Relaxed structures: P4/nmm Ta2Se(001) on Pn-3m Ag2O(100)

2 cells of Ta2Se(001) on 1 of Ag2O(100), with [1-10] along [010]; the film is strained by −0.7% and −0.7% in the plane and +0.8% along its normal. The learned potential PET-MAD placed the film on the substrate, for up to three pairs of terminations. DFT then relaxed up to 6 Å on each side of the interface, with the rest of the substrate held and the rest of the film rigid, and the same atoms of each slab alone.

The interface (20 Ag, 10 O, 8 Se and 16 Ta atoms), relaxed in r2SCAN+rVV10:
54
Lattice="4.7286 0 0 0 4.7286 0 0 0 56" pbc="T T F"
Ag 3.579 1.167 7.357
O 2.055 2.689 7.584
Ag 1.121 1.397 8.854
Ag 3.346 3.624 8.855
O 0.004 0.011 9.944
Ag 3.56 1.176 11.174
Ag 1.177 3.559 11.159
O 2.364 2.364 12.353
Ag 1.182 1.182 13.536
Ag 3.546 3.546 13.536
O 0 0 14.718
Ag 3.546 1.182 15.9
Ag 1.182 3.546 15.9
O 2.364 2.364 17.082
Ag 1.182 1.182 18.264
Ag 3.546 3.546 18.264
O 0 0 19.446
Ag 3.546 1.182 20.628
Ag 1.182 3.546 20.628
O 2.364 2.364 21.811
Ag 1.182 1.182 22.993
Ag 3.546 3.546 22.993
O 0 0 24.175
Ag 1.128 3.475 25.339
Ag 3.474 1.126 25.354
O 2.239 2.25 26.552
Ag 0.906 1.119 27.652
Ag 3.367 3.584 27.654
O 4.392 0.097 28.886
Ag 1.159 3.325 29.416
Se 0.842 1.268 31.406
Se 3.214 3.64 31.405
Ta 3.209 1.274 32.616
Ta 0.842 3.64 32.622
Ta 0.841 1.277 34.256
Ta 3.204 3.64 34.256
Ta 3.204 1.278 35.776
Ta 0.84 3.642 35.776
Ta 0.84 1.278 37.414
Ta 3.204 3.642 37.414
Se 3.203 1.276 38.64
Se 0.839 3.641 38.64
Se 0.839 1.277 41.438
Se 3.204 3.641 41.438
Ta 3.205 1.278 42.663
Ta 0.84 3.642 42.663
Ta 0.84 1.278 44.302
Ta 3.205 3.642 44.302
Ta 3.205 1.278 45.827
Ta 0.84 3.642 45.827
Ta 0.837 1.277 47.439
Ta 3.201 3.641 47.439
Se 3.201 1.279 48.66
Se 0.837 3.643 48.66

The strained slab of P4/nmm Ta2Se(001) alone (8 Se and 16 Ta atoms), relaxed in r2SCAN+rVV10:
24
Lattice="4.7286 0 0 0 4.7286 0 0 0 30.72" pbc="T T F"
Se 0.784 1.327 6.721
Se 3.148 3.692 6.721
Ta 3.148 1.328 7.948
Ta 0.784 3.692 7.948
Ta 0.784 1.327 9.578
Ta 3.149 3.691 9.578
Ta 3.149 1.326 11.098
Ta 0.785 3.691 11.098
Ta 0.785 1.327 12.737
Ta 3.149 3.691 12.737
Se 3.148 1.325 13.962
Se 0.784 3.689 13.962
Se 0.784 1.326 16.759
Se 3.149 3.69 16.759
Ta 3.15 1.327 17.985
Ta 0.785 3.691 17.985
Ta 0.785 1.327 19.624
Ta 3.15 3.691 19.624
Ta 3.15 1.327 21.149
Ta 0.785 3.691 21.149
Ta 0.782 1.325 22.761
Ta 3.146 3.69 22.761
Se 3.146 1.328 23.982
Se 0.781 3.692 23.982
